Relaxed surfaces of Ni4Ga4Sn (P4/nmm)

Miller indices refer to the conventional cell with roughly a = 4.1 Å, c = 14.5 Å. A slab's termination, or an adsorbate's site, needn't be the most stable one. Unless it was free, the lattice is the bulk crystal's, which may come from another functional.

A (001) slab (8 Ga, 8 Ni and 2 Sn atoms), relaxed in r2SCAN:
18
Lattice="4.1432 0 0 0 4.1432 0 0 0 25.9999" pbc="T T F"
Sn 3.107 3.107 6.868
Ga 1.036 1.036 7.504
Ni 3.107 1.036 8.851
Ni 1.036 3.107 8.851
Ga 3.107 3.107 10.145
Ga 1.036 1.036 10.235
Ni 3.107 1.036 11.622
Ni 1.036 3.107 11.622
Ga 1.036 1.036 13.014
Ga 3.107 3.107 12.986
Ni 3.107 1.036 14.378
Ni 1.036 3.107 14.378
Ga 3.107 3.107 15.765
Ga 1.036 1.036 15.855
Ni 3.107 1.036 17.149
Ni 1.036 3.107 17.149
Ga 3.107 3.107 18.496
Sn 1.036 1.036 19.132
